Relaxed crystal structures

Li4CdO3 (Imm2), relaxed in r2SCAN:
{"group": "Imm2", "cell": {"a": 3.313, "b": 10.742, "c": 4.717}, "sites": [["Cd", "2b", 0, 0.5, 0.785], ["O", "2a", 0, 0, -0.0112], ["O", "4d", 0, 0.3148, -0.0196], ["Li", "4d", 0, 0.1985, 0.2634], ["Li", "4d", 0, 0.1398, 0.7485]]}

Li4B2O5 (C2/c), relaxed in r2SCAN:
{"group": "C2/c", "cell": {"a": 9.398, "b": 7, "c": 6.201, "beta": 108.21}, "sites": [["Li", "8f", 0.1315, 0.2005, 0.2731], ["Li", "8f", 0.1379, 0.4776, 0.9967], ["B", "8f", 0.092, 0.1469, 0.6466], ["O", "4e", 0, 0.9556, 0.25], ["O", "8f", 0.0286, 0.2948, 0.5087], ["O", "8f", 0.2337, 0.0796, 0.689]]}
